Relaxed point defects in PrNi4Ru (Cmmm)

Each is one defect in a periodic cell, named by the atoms that it adds and removes. Nearby atoms may have rearranged, and its site needn't be the most stable one. Unless it was free, the lattice is the bulk crystal's, which may come from another functional.

One interstitial H atom (HNi24Pr6Ru6, net moment 17.6 μB), relaxed in r2SCAN with the lattice free:
37
Lattice="0 0 -8.0214 -7.6044 4.3555 4.0107 -15.2088 17.4221 16.0426" pbc="T T T"
Ni -2.555 1.665 -3.993
Ni -3.818 2.205 -1.96
Ru -5.108 4.354 -1.994
Ni -6.358 6.532 -1.987
Ni -5.128 5.779 0.018
Ni -7.624 7.25 0.018
Pr -10.16 8.709 0.018
Ni -3.818 2.205 1.996
Ru -5.108 4.354 2.03
Ni -6.358 6.532 2.023
Ru -7.607 8.709 2.017
Ni -8.898 6.56 2.051
Ni -11.422 10.859 2.051
Ni -5.091 5.813 4.029
Ni -7.587 7.284 4.029
Pr -10.16 8.709 4.029
Pr -12.67 13.065 4.029
Ni -8.898 6.56 6.006
Ru -7.607 8.709 6.041
Ni -11.422 10.859 6.006
Ni -13.962 15.243 6.034
Ni -16.502 15.214 6.061
Ni -10.16 11.399 8.039
Pr -12.651 13.065 8.039
Ni -15.192 14.49 8.039
Ni -17.764 16.01 8.039
Pr -15.254 17.42 8.039
Ni -16.502 15.214 10.017
Ni -13.962 15.243 10.045
Ru -17.764 17.42 10.084
Ni -15.229 14.524 12.05
H -17.764 17.42 12.05
Pr -15.273 17.42 12.05
Ni -20.3 20.317 12.05
Ru -17.764 17.42 14.016
Ni -17.764 18.831 16.061
Ni -20.337 20.35 16.061
